Relaxed structures from a DFT study of interstitial H near the interface of HfO2 on In-terminated InP(001)

They can include metastable forms and reference structures, such as a clean host or a free molecule. Learned potentials proposed many of the starting structures, and made any amorphous part.

A periodic cell (H5Hf80In96O182P80, net moment 1 μB), relaxed in HSE06:
443
Lattice="11.8136 11.8136 0 -11.8136 11.8136 0 -0.8021 0.7051 27.9106" pbc="T T T"
H 9.454 10.524 0.106
O 1.322 1.668 0.191
In -2.625 5.425 0.164
O 1.324 13.449 0.219
In -2.669 17.422 0.198
In -0.091 20.652 0.246
In -6.517 9.339 0.29
In 5.298 9.4 0.32
In -0.362 9.051 0.43
H -1.989 10.534 0.599
In 8.732 12.029 0.614
In -0.298 3.23 0.729
In -2.985 12.062 0.654
In -0.211 15.001 0.805
In -9.098 11.986 1.126
In 2.721 11.995 1.175
P -4.646 16.33 1.527
P 7.069 16.338 1.524
P 4.043 7.613 1.625
P -1.751 19.329 1.649
P 4.021 19.417 1.624
P 1.357 4.87 1.698
P -1.851 7.471 1.669
P -4.814 10.591 1.742
P 1.372 16.698 1.72
P 6.947 10.607 1.837
P -7.506 13.749 1.854
P 4.303 13.745 1.892
P 1.045 22.212 1.993
P 1.063 10.418 2.062
P 10.034 13.547 2.118
P -1.746 13.592 2.189
In 5.65 6.088 2.998
In 5.592 17.878 3.008
In -3.323 9.028 3.129
In 8.491 9.021 3.121
In 2.651 3.352 3.25
In -0.287 6.106 3.2
In -0.249 17.931 3.239
In -6.183 12.051 3.303
In 8.407 15.054 3.305
In 2.656 15.165 3.284
In 2.662 20.771 3.331
In 2.655 8.924 3.359
In 5.583 12.063 3.382
In -3.378 15.07 3.385
In -0.315 11.998 3.523
In 11.482 11.986 3.459
P -4.79 7.534 4.606
P 7.047 7.534 4.619
P 1.243 1.728 4.717
P -1.818 4.672 4.711
P 4.208 4.738 4.69
P 9.946 10.44 4.735
P -7.699 10.545 4.729
P 4.182 16.554 4.74
P 1.124 7.534 4.798
P -1.878 10.456 4.757
P 4.081 10.525 4.771
P -4.757 13.502 4.825
P 7.061 13.516 4.833
P 1.251 13.556 4.766
P -1.793 16.516 4.752
P 1.152 19.379 4.805
In -0.335 3.156 6.157
In -3.308 6.129 6.17
In 2.674 6.109 6.215
In -6.208 9.019 6.153
In -0.346 9.049 6.23
In 5.605 9.019 6.164
In -9.167 12.03 6.215
In -3.265 11.984 6.242
In 8.548 11.977 6.22
In -6.248 15.02 6.216
In -0.325 14.979 6.198
In 5.565 15.02 6.231
In 2.664 17.932 6.245
In -3.299 17.952 6.206
In -0.34 20.868 6.232
In 2.634 12.024 6.258
P 1.149 4.631 7.637
P -1.823 7.566 7.674
P 4.12 7.593 7.699
P -4.739 10.478 7.669
P 1.128 10.544 7.697
P 7.083 10.477 7.667
P -7.713 13.531 7.678
P -1.769 13.462 7.689
P 4.104 13.528 7.696
P 10.049 13.451 7.668
P -4.759 16.462 7.705
P 1.145 16.46 7.671
P 7.058 16.469 7.705
P -1.812 19.393 7.691
P 4.121 19.423 7.707
P 1.144 22.369 7.681
In 2.598 3.183 9.136
In -0.325 6.101 9.125
In -6.217 12.004 9.064
In 5.602 12 9.068
In -3.268 14.943 9.127
In 8.55 14.938 9.11
In 2.601 14.999 9.149
In 5.566 6.108 9.196
In -3.261 9.024 9.178
In 2.603 9.056 9.158
In -0.328 11.989 9.22
In 11.493 11.99 9.207
In -0.328 17.924 9.152
In 5.568 17.927 9.194
In -3.259 20.844 9.188
In 2.603 20.88 9.161
P 4.119 10.567 10.55
P 1.145 1.725 10.634
P -1.786 4.6 10.574
P 1.11 7.584 10.64
P -7.695 10.574 10.554
P -4.744 13.428 10.572
P 7.078 13.429 10.569
P 1.143 13.538 10.64
P -1.791 16.417 10.588
P 4.007 4.676 10.66
P -4.727 7.552 10.659
P -1.745 10.425 10.694
P 4.012 16.495 10.664
P -4.727 19.364 10.658
P 1.115 19.407 10.65
P -1.735 22.243 10.693
In -6.293 14.911 11.945
In 5.526 14.911 11.942
In -6.236 9.094 12.011
In 5.579 9.092 12.009
In -3.282 11.911 12.044
In 8.537 11.912 12.042
In -9.15 12.055 12.014
In 2.664 12.05 12.011
In -0.27 3.259 12.118
In -3.244 6.017 12.098
In -0.271 15.073 12.126
In -3.246 17.833 12.107
In 2.5 6.142 12.205
In 2.502 17.956 12.212
In -0.341 8.917 12.295
In -0.34 20.734 12.303
P -1.825 13.496 13.418
P 9.995 13.494 13.414
P -4.834 16.333 13.423
P 6.981 16.335 13.422
P -7.721 7.719 13.524
P 4.092 7.717 13.519
P -10.509 10.547 13.503
P 1.301 10.545 13.5
P -4.776 10.487 13.562
P 7.041 10.485 13.558
P -7.665 13.474 13.57
P 4.152 13.47 13.565
P -1.831 7.333 13.73
P -1.828 19.145 13.736
P 0.945 4.782 13.763
P 0.947 16.594 13.769
In -0.472 11.865 14.689
In -8.986 15.261 14.732
In 2.829 15.252 14.734
In -0.471 23.676 14.69
In -3.515 14.709 14.826
In 8.301 14.704 14.816
In 5.604 17.947 14.767
In -6.205 17.951 14.762
In -3.415 8.885 14.988
In -6.048 12.115 15.029
In 5.766 12.11 15.025
In -3.414 20.698 14.989
In -8.84 9.403 15.066
In 2.973 9.401 15.06
O -1.637 10.184 15.165
O -1.637 21.995 15.166
O 3.99 5.079 15.584
O 3.982 16.891 15.59
In -0.798 6.004 15.762
In -0.807 17.816 15.777
O -2.337 4.3 15.856
O -4.755 7.169 15.874
O -4.623 13.32 15.916
O 7.195 13.315 15.909
O -2.343 16.119 15.869
O -4.751 18.984 15.87
O 4.472 10.647 15.998
O -7.34 10.653 15.998
H 2.164 8.927 16.499
H 2.175 20.752 16.513
O -0.398 7.936 16.719
O -0.22 11.828 16.747
O -0.398 19.744 16.726
O -0.213 23.632 16.747
O -9.29 14.898 16.782
O 2.515 14.885 16.786
Hf -1.106 9.86 17.042
Hf -1.104 21.668 17.044
O 0.961 5.648 17.116
O -3.208 9.047 17.139
O 0.945 17.455 17.13
O -3.207 20.851 17.141
Hf 3.133 5.109 17.419
Hf 3.101 16.917 17.416
O -6.762 12.967 17.628
O 5.056 12.968 17.618
O -4.822 15.43 17.71
O 6.993 15.427 17.704
Hf -2.888 4.078 17.756
O 3 7.111 17.849
O -5.005 11.242 17.791
O 6.81 11.237 17.784
Hf -2.891 15.891 17.772
O -1.544 5.736 17.878
Hf -4.634 7.413 17.854
Hf -6.984 10.858 17.94
Hf 4.831 10.863 17.938
O -2.72 13.849 17.903
O 9.1 13.85 17.893
O -1.557 17.554 17.897
O 2.989 18.914 17.855
Hf -4.628 19.218 17.853
O -0.038 2.798 17.951
O -0.066 14.628 17.955
Hf -4.728 13.335 18.149
Hf 7.092 13.329 18.139
Hf 0.98 7.55 18.201
Hf -8.431 13.833 18.237
Hf 3.392 13.838 18.243
Hf 0.97 19.36 18.225
O -6.006 8.816 18.251
O 5.814 8.808 18.255
O 0.605 9.547 18.316
O -2.063 11.113 18.323
O 9.747 11.111 18.316
O -7.42 15.671 18.348
O 4.386 15.683 18.342
O 0.598 21.354 18.324
Hf -0.903 1.068 18.375
O -6.333 6.329 18.401
O -8.887 11.784 18.42
O 2.928 11.791 18.416
Hf -0.908 12.889 18.379
O -6.339 18.132 18.379
Hf 0.078 4.537 18.771
Hf 0.062 16.357 18.796
O -3.958 5.602 18.895
O -3.968 17.417 18.912
Hf -3.719 10.185 19.033
Hf 8.095 10.179 19.033
O 2.046 4.833 19.19
O 2.033 16.637 19.199
Hf -7.576 7.668 19.423
Hf 4.252 7.676 19.41
O -3.311 7.977 19.381
Hf -5.831 16.376 19.445
Hf 5.987 16.372 19.428
O -3.316 19.789 19.388
O -7.834 9.779 19.535
O 3.984 9.785 19.527
O -1.88 4.143 19.568
O -11.379 11.88 19.611
O 0.437 11.89 19.611
O -1.898 15.965 19.594
Hf -9.951 10.436 19.673
Hf 1.865 10.445 19.663
O -0.206 6.844 19.838
O 6.281 14.391 19.838
O 2.14 8.189 19.937
O -4.106 12.272 19.897
O 7.705 12.267 19.891
O -5.518 14.4 19.857
O -0.222 18.655 19.861
O 2.131 19.998 19.945
Hf -2.293 6.318 19.968
Hf -2.306 18.131 19.993
O -8.738 14.277 20.154
O 3.078 14.281 20.161
O -1.422 1.479 20.502
O 4.151 5.611 20.512
O -1.425 13.297 20.515
O 4.122 17.43 20.521
O -5.023 9.817 20.635
O 6.792 9.81 20.634
O -2.333 10.133 20.616
O -2.334 21.95 20.615
O -6.81 12.109 20.709
O 4.993 12.109 20.694
O 0.309 4.055 20.761
O 0.3 15.868 20.782
Hf 2.309 4.298 21.148
Hf 2.306 16.108 21.16
O 0.553 9.89 21.332
Hf -0.864 11.462 21.251
O 0.541 21.702 21.344
Hf -0.863 23.276 21.255
Hf -1.581 3.283 21.436
O -6.971 7.996 21.376
O 4.827 8.006 21.375
Hf -6.851 10.207 21.44
Hf 4.969 10.215 21.447
Hf -5.058 13.209 21.413
Hf 6.746 13.213 21.398
O -8.983 11.084 21.499
O 2.836 11.073 21.501
Hf -1.585 15.102 21.466
O -5.323 16.824 21.486
O 6.481 16.814 21.463
O -2.516 5.212 21.682
Hf 1.012 7.784 21.68
O -2.523 17.03 21.718
Hf 0.994 19.604 21.723
Hf -8.433 13.069 21.768
Hf 3.38 13.071 21.774
O 8.232 14.556 22.015
Hf -3.614 9.887 22.135
Hf 8.199 9.901 22.139
O -3.58 14.556 22.067
O 1.848 5.983 22.34
O -9.828 14.5 22.317
O 1.969 14.489 22.319
Hf 5.003 17.941 22.33
Hf -6.804 17.955 22.33
O 1.819 17.784 22.365
O -3.64 7.973 22.513
O -6.817 13.922 22.543
O 5 13.916 22.539
O -3.618 19.801 22.53
O -5.081 11.402 22.633
O 6.692 11.387 22.619
O -11.375 12.255 22.61
O 0.429 12.253 22.615
O -2.138 11.191 22.846
O 9.674 11.198 22.846
O -0.501 7.717 22.863
O 2.222 8.714 23.04
O -0.453 19.53 22.954
O 2.298 20.565 22.977
Hf -3.96 4.609 23.131
O 3.916 16.34 23.095
O -7.88 16.371 23.104
O -0.601 3.37 23.205
O -0.637 15.179 23.241
Hf -3.957 16.423 23.169
Hf -10.189 10.674 23.266
Hf 1.633 10.686 23.257
O 4.608 10.148 23.439
O -7.173 10.158 23.43
O -5.295 6.052 23.848
O -9.083 12.566 23.758
O 2.718 12.557 23.752
Hf -11.037 13.864 23.907
Hf 0.742 13.877 23.903
O -5.302 17.883 23.857
O 4.016 6.832 24.141
O 4.033 18.609 24.127
O -2.708 5.93 24.25
O -3.765 9.823 24.285
O 8.037 9.854 24.285
O -0.055 10.018 24.285
O -5.264 15.089 24.343
O 6.561 15.083 24.331
O -2.737 17.752 24.316
O -0.056 21.829 24.316
Hf 2.258 5.662 24.412
Hf -7.212 14.813 24.414
Hf 4.62 14.823 24.422
Hf 2.216 17.485 24.407
O -2.85 3.437 24.536
Hf -3.757 7.712 24.489
Hf -3.763 19.569 24.506
Hf -5.559 10.858 24.633
Hf 6.236 10.885 24.631
O -2.867 15.253 24.64
O -0.963 0.889 24.745
O 2.235 3.587 24.672
O 0.235 5.907 24.697
O 2.146 15.409 24.683
Hf -0.111 8.032 24.768
O -5.809 8.455 24.812
O 6.004 8.477 24.826
Hf -8.073 8.787 24.8
Hf -1.93 10.789 24.809
O -0.989 12.713 24.753
O 0.167 17.708 24.828
Hf -1.926 22.616 24.822
Hf 3.727 8.81 24.851
O 5.191 12.706 24.942
Hf -0.111 19.849 24.922
Hf -1.319 4.634 25.034
O -6.573 12.707 24.951
O -9.344 10.363 25.115
O 2.445 10.379 25.129
O 7.936 12.056 25.248
Hf -1.408 16.493 25.22
O -1.974 8.531 25.332
O -3.862 11.994 25.32
O 1.96 19.412 25.271
O 1.92 7.645 25.394
O -2.014 20.384 25.398
Hf -4.031 13.937 25.61
Hf 7.839 13.979 25.603
Hf -6.3 6.534 25.721
Hf -6.3 18.35 25.712
O -0.022 3.177 25.752
Hf -8.405 12.076 25.783
Hf 3.377 12.098 25.784
O -10.363 13.016 25.923
O 1.416 13.045 25.903
O -0.11 15.029 25.867
O -6.846 16.43 25.986
O 4.965 16.418 25.96
O -6.981 10.42 26.124
O 4.81 10.43 26.137
O -4.438 6.811 26.388
O -8.088 14.189 26.394
O 3.699 14.208 26.401
O -4.452 18.662 26.402
Hf -0.619 1.221 26.635
O -7.65 7.733 26.641
Hf -0.624 13.02 26.639
O 2.217 5.223 26.66
O 4.181 7.716 26.661
O -1.103 11.05 26.737
Hf -9.955 15.065 26.654
Hf 1.837 15.092 26.662
O 2.211 17.048 26.693
O -1.157 22.902 26.776
O 9.417 13.87 26.932
O -1.767 5.084 26.968
O -2.453 13.746 26.986
O 0.232 20.027 27.08
O -1.998 16.866 27.182
O 0.041 8.079 27.26
O -5.067 14.09 27.323
O 6.735 14.093 27.294
In 2.115 7.133 27.529
H -0.524 7.34 27.525
In 2.042 19 27.498
O -8.674 11.618 27.761
O 3.106 11.633 27.765
In -6.68 15.295 27.826
In 5.121 15.302 27.831

A periodic cell (H5Hf80In96O182P80, charge -1), relaxed in HSE06:
443
Lattice="11.8136 11.8136 0 -11.8136 11.8136 0 -0.8021 0.7051 27.9106" pbc="T T T"
O 1.305 1.687 0.2
H 9.502 10.572 0.168
O 1.33 13.455 0.217
In -2.669 17.441 0.207
In -0.078 20.647 0.245
In -0.142 8.82 0.263
In -6.101 9.018 0.262
In 5.279 9.329 0.289
In -3.963 6.998 0.414
In 8.698 12.047 0.628
In -0.318 3.172 0.695
In -3.214 11.984 0.685
In -0.297 14.922 0.771
In -8.994 11.898 1.071
In 2.722 11.979 1.161
P -4.641 16.331 1.534
P 6.98 16.491 1.534
P 4.014 7.579 1.627
P 3.973 19.455 1.624
P 1.244 4.894 1.662
P -1.831 7.658 1.74
P 1.294 16.643 1.69
P -1.753 19.344 1.653
P 6.915 10.588 1.809
P -4.947 10.65 1.948
P -7.558 13.778 1.851
P 4.293 13.755 1.877
P 1.037 10.393 1.998
P 1.028 22.263 1.959
P -1.825 13.488 2.14
P 9.954 13.617 2.122
In 5.631 6.083 2.995
In 5.445 17.897 3.047
In 8.475 9.036 3.107
In 2.573 3.38 3.206
In -0.358 6.135 3.194
In -3.33 9.152 3.228
In -0.263 17.914 3.23
In 2.633 8.937 3.335
In 2.607 15.155 3.259
In 8.346 15.179 3.277
In 2.616 20.794 3.308
In 11.456 12.043 3.417
In -6.279 12.142 3.414
In 5.573 12.067 3.359
In -3.379 15.029 3.371
In -0.334 11.963 3.486
P 7.034 7.539 4.61
P -4.836 7.557 4.601
P 1.199 1.762 4.716
P -1.864 4.717 4.731
P 4.156 4.742 4.668
P 9.93 10.479 4.703
P 1.216 13.534 4.744
P -1.815 16.501 4.741
P 1.098 7.55 4.786
P -1.87 10.503 4.842
P 4.066 10.532 4.757
P -7.784 10.566 4.768
P 7.039 13.558 4.793
P 4.104 16.537 4.763
P 1.111 19.395 4.794
P -4.788 13.56 4.884
In -6.248 9.043 6.143
In -0.376 3.185 6.154
In 2.645 6.126 6.2
In -3.369 6.169 6.177
In 5.589 9.026 6.151
In 2.612 12.022 6.243
In 8.522 12.013 6.187
In -9.235 12.054 6.235
In -0.343 14.972 6.184
In 5.534 15.021 6.224
In -6.298 15.067 6.237
In -3.32 17.947 6.191
In 2.614 17.954 6.248
In -0.377 20.89 6.212
In -0.349 9.046 6.256
In -3.298 12.024 6.277
P 1.121 4.651 7.634
P 7.067 10.498 7.644
P -1.853 7.576 7.685
P 4.1 7.604 7.692
P -4.775 10.493 7.674
P 1.12 10.552 7.712
P -1.785 13.486 7.71
P 4.075 13.529 7.691
P 10.016 13.471 7.665
P -7.754 13.55 7.684
P -4.788 16.491 7.718
P 1.113 16.462 7.669
P 7.019 16.477 7.706
P -1.84 19.403 7.675
P 4.089 19.437 7.706
P 1.091 22.38 7.694
In 2.564 3.203 9.139
In -0.351 6.112 9.129
In -6.251 12.022 9.061
In 5.582 12.006 9.058
In -3.296 14.963 9.132
In 2.579 15.007 9.143
In 8.519 14.953 9.109
In -0.357 17.935 9.142
In 5.54 6.132 9.205
In -3.289 9.042 9.178
In 8.529 9.044 9.171
In 2.592 9.061 9.164
In -0.344 11.998 9.224
In 11.451 12.007 9.213
In 5.534 17.939 9.192
In 2.571 20.893 9.157
P 1.116 1.738 10.636
P -1.811 4.607 10.576
P 1.091 7.591 10.643
P -7.721 10.584 10.552
P 4.108 10.574 10.552
P -4.769 13.44 10.572
P 7.053 13.435 10.567
P 1.127 13.548 10.643
P -1.813 16.433 10.591
P 1.089 19.413 10.646
P 3.982 4.689 10.664
P -4.752 7.561 10.656
P -1.765 10.435 10.695
P 3.986 16.501 10.666
P -4.746 19.384 10.659
P -1.768 22.25 10.694
In -6.316 14.923 11.947
In 5.504 14.918 11.942
In -6.256 9.105 12.008
In 5.563 9.105 12.019
In -3.301 11.923 12.042
In 8.507 11.917 12.045
In -9.174 12.066 12.011
In 2.65 12.058 12.01
In -0.297 3.268 12.123
In -3.263 6.031 12.096
In -0.293 15.082 12.124
In -3.267 17.85 12.107
In 2.479 6.151 12.212
In 2.479 17.965 12.21
In -0.359 8.927 12.296
In -0.364 20.74 12.299
P -1.839 13.501 13.417
P 9.974 13.497 13.412
P -4.851 16.343 13.421
P 6.963 16.344 13.417
P -7.737 7.725 13.52
P 4.076 7.723 13.522
P -10.527 10.551 13.497
P 1.288 10.552 13.499
P -4.789 10.493 13.56
P 7.02 10.494 13.571
P -7.684 13.48 13.57
P 4.137 13.473 13.568
P -1.841 7.338 13.729
P -1.844 19.152 13.737
P 0.928 4.784 13.771
P 0.929 16.599 13.769
In -0.485 11.87 14.694
In -9.002 15.262 14.744
In 2.812 15.256 14.732
In -0.488 23.68 14.685
In -3.529 14.718 14.823
In 8.282 14.714 14.81
In -6.219 17.959 14.765
In 5.592 17.958 14.766
In -3.422 8.892 14.987
In -6.06 12.123 15.026
In 5.74 12.115 15.045
In -3.428 20.704 14.992
In -8.852 9.411 15.062
In 2.955 9.403 15.065
O -1.641 10.184 15.167
O -1.645 21.996 15.163
O 3.98 5.079 15.584
O 3.972 16.891 15.577
O -2.342 4.301 15.844
In -0.793 6.005 15.763
In -0.807 17.815 15.773
O -4.76 7.179 15.863
O -4.627 13.321 15.908
O 7.192 13.313 15.899
O -2.347 16.119 15.861
O -4.764 18.991 15.871
O 4.457 10.637 16.008
O -7.343 10.651 15.993
H 2.137 8.92 16.493
H 2.168 20.763 16.511
O -0.399 7.929 16.724
O -0.216 11.822 16.748
O -0.391 19.744 16.716
O -0.208 23.627 16.738
O -9.29 14.895 16.794
O 2.51 14.881 16.781
Hf -1.103 9.854 17.045
Hf -1.101 21.664 17.038
O 0.969 5.644 17.121
O -3.205 9.039 17.139
O 0.954 17.453 17.123
O -3.207 20.845 17.138
Hf 3.139 5.112 17.427
Hf 3.107 16.916 17.413
O -6.757 12.965 17.619
O 5.052 12.959 17.593
Hf -2.878 4.066 17.746
O -4.815 15.429 17.704
O 7.002 15.422 17.683
Hf -4.621 7.411 17.848
O -5.001 11.239 17.787
O 6.807 11.229 17.774
Hf -2.884 15.887 17.768
O 2.996 18.915 17.84
O -0.052 2.799 17.937
O -1.537 5.721 17.872
O 2.999 7.113 17.851
Hf -6.98 10.858 17.933
Hf 4.827 10.855 17.948
O -2.716 13.845 17.898
O 9.102 13.839 17.883
O -1.55 17.55 17.883
Hf -4.629 19.219 17.856
O -0.066 14.621 17.952
Hf -4.724 13.332 18.147
Hf 7.092 13.322 18.125
Hf 0.978 7.544 18.219
Hf -8.42 13.833 18.247
Hf 3.394 13.831 18.235
Hf 0.978 19.359 18.217
O -5.991 8.813 18.256
O 5.815 8.806 18.265
O 0.602 9.538 18.324
O -2.061 11.107 18.32
O 9.751 11.105 18.305
O -7.412 15.669 18.347
O 4.393 15.672 18.321
O 0.603 21.353 18.32
Hf -0.899 1.059 18.367
O -6.325 6.322 18.371
O -8.879 11.785 18.416
O 2.93 11.785 18.424
Hf -0.905 12.882 18.386
O -6.342 18.128 18.376
Hf 0.085 4.532 18.77
Hf 0.072 16.353 18.79
O -3.948 5.595 18.88
O -3.962 17.418 18.905
Hf -3.717 10.185 19.043
Hf 8.096 10.181 19.034
O 2.052 4.827 19.194
O 2.045 16.629 19.192
Hf -7.563 7.661 19.409
Hf 4.247 7.666 19.421
O -3.301 7.968 19.384
Hf -5.821 16.375 19.444
Hf 5.994 16.365 19.404
O -3.31 19.789 19.385
O -7.827 9.777 19.523
O 3.978 9.772 19.532
O -1.878 4.133 19.566
O -11.369 11.878 19.6
O 0.439 11.879 19.613
O -1.889 15.969 19.588
Hf -9.94 10.434 19.671
Hf 1.864 10.432 19.678
O -0.215 6.821 19.839
O -5.517 14.399 19.847
O 6.278 14.38 19.812
O -0.213 18.648 19.845
O 2.134 8.176 19.947
O -4.101 12.272 19.887
O 7.71 12.26 19.871
O 2.142 19.994 19.933
Hf -2.287 6.307 19.969
Hf -2.294 18.131 19.986
O -8.723 14.273 20.166
O 3.092 14.275 20.153
O -1.414 1.467 20.489
O 4.158 5.602 20.517
O -1.419 13.291 20.514
O 4.138 17.43 20.488
O -5.008 9.807 20.646
O 6.801 9.813 20.639
O -2.334 10.139 20.621
O -2.326 21.959 20.611
O -6.799 12.11 20.709
O 5 12.091 20.672
O 0.319 4.034 20.756
O 0.313 15.862 20.769
Hf 2.321 4.295 21.156
Hf 2.321 16.097 21.159
O 0.553 9.886 21.344
Hf -0.856 11.459 21.263
O 0.559 21.7 21.334
Hf -0.841 23.268 21.255
Hf -1.572 3.265 21.415
O -6.959 7.987 21.356
O 4.847 7.997 21.373
Hf -6.838 10.203 21.427
Hf 4.972 10.205 21.443
Hf -5.042 13.219 21.414
Hf 6.746 13.205 21.382
O 6.498 16.802 21.43
O -8.967 11.087 21.497
O 2.838 11.074 21.504
Hf -1.57 15.1 21.462
O -5.304 16.825 21.478
O -2.488 5.198 21.692
Hf 1.021 7.789 21.739
O -2.499 17.043 21.714
Hf 1.024 19.602 21.722
Hf -8.411 13.071 21.787
Hf 3.384 13.061 21.768
O 8.239 14.546 21.971
O -3.571 14.569 22.046
Hf 8.214 9.915 22.141
Hf -3.6 9.885 22.156
O -9.807 14.503 22.331
O 1.981 14.477 22.311
Hf -6.783 17.944 22.335
Hf 5.012 17.923 22.303
O 1.869 5.97 22.355
O 1.826 17.776 22.355
O -3.598 7.972 22.544
O 5.013 13.895 22.523
O -3.599 19.816 22.53
O -5.049 11.428 22.612
O 6.723 11.411 22.614
O 0.438 12.248 22.621
O -11.356 12.253 22.604
O -6.791 13.919 22.56
O 9.701 11.201 22.847
O -0.444 7.724 22.945
O -2.111 11.159 22.862
O -0.427 19.542 22.947
O 2.295 8.748 23.005
O 3.927 16.316 23.035
O 2.335 20.569 22.956
Hf -3.965 4.578 23.114
O -7.853 16.361 23.119
O -0.554 3.37 23.193
O -0.598 15.158 23.208
Hf -3.93 16.442 23.165
Hf -10.161 10.671 23.271
Hf 1.631 10.681 23.279
O -7.114 10.146 23.413
O 4.646 10.166 23.433
O -5.29 6.005 23.817
O -9.097 12.558 23.77
O 2.728 12.557 23.76
Hf -10.975 13.826 23.934
Hf 0.761 13.873 23.912
O -5.273 17.889 23.856
O 4.065 6.828 24.132
O 4.033 18.584 24.088
O -2.704 5.893 24.27
O -3.783 9.836 24.313
O 8.053 9.872 24.286
O -0.037 10.012 24.342
O 6.57 15.071 24.321
O -2.708 17.776 24.322
O -0.025 21.832 24.322
Hf 2.299 5.66 24.423
Hf 4.614 14.799 24.415
O -5.225 15.103 24.38
Hf 2.228 17.478 24.403
O -2.828 3.38 24.464
Hf -3.736 7.707 24.517
Hf -7.174 14.811 24.452
Hf -3.749 19.581 24.505
Hf -5.538 10.944 24.616
Hf 6.254 10.906 24.629
O -2.816 15.284 24.571
O 0.268 5.899 24.719
O -9.547 15.379 24.701
O 2.211 15.395 24.68
O -0.913 0.886 24.754
Hf -1.24 4.568 24.842
O -5.795 8.361 24.783
O 6.027 8.482 24.814
Hf -8.021 8.772 24.783
Hf 3.756 8.81 24.83
Hf -1.927 10.787 24.839
O -0.96 12.7 24.763
O 0.18 17.71 24.817
Hf -1.901 22.614 24.823
Hf -0.081 8.036 24.92
O 5.197 12.717 24.938
Hf -0.092 19.848 24.919
O -6.593 12.716 24.955
O -9.293 10.349 25.107
O 2.473 10.37 25.131
O -3.825 12.091 25.218
Hf -1.391 16.507 25.241
O 1.995 7.599 25.318
O 7.95 12.075 25.265
O 1.976 19.414 25.25
O -1.994 8.558 25.379
O -1.995 20.405 25.388
Hf -3.928 13.998 25.643
Hf 7.861 13.998 25.609
Hf -6.28 6.476 25.667
Hf -6.289 18.369 25.722
O -0.005 3.178 25.754
Hf 3.389 12.095 25.799
O -0.055 15.041 25.823
Hf -8.368 12.03 25.865
O 1.431 13.034 25.923
O 4.942 16.375 25.916
O -10.334 12.993 25.983
O -6.847 16.447 25.989
O -6.913 10.387 26.082
O 4.841 10.445 26.131
O -4.425 6.738 26.409
O -8.065 14.191 26.437
O 3.709 14.188 26.425
O -4.439 18.683 26.406
O -7.643 7.665 26.6
Hf -0.614 13.021 26.65
Hf -0.598 1.213 26.654
O 2.215 5.226 26.695
O 4.206 7.757 26.658
Hf -9.937 15.071 26.685
Hf 1.854 15.09 26.667
O 2.211 17.051 26.686
O -1.194 11.085 26.803
O -1.16 22.898 26.777
O -1.817 4.942 26.864
H -2.6 5.503 26.943
O 9.442 13.878 26.943
O -2.346 13.935 26.958
O 0.209 8.222 27.084
O 0.238 20.024 27.071
O -2.009 16.892 27.174
O -5.063 14.107 27.315
O 6.744 14.137 27.302
In 1.992 7.163 27.524
In 2.061 19.009 27.49
O -8.523 11.533 27.793
O 3.115 11.602 27.771
In -6.679 15.307 27.839
In 5.128 15.349 27.829
H -3.327 11.281 27.853
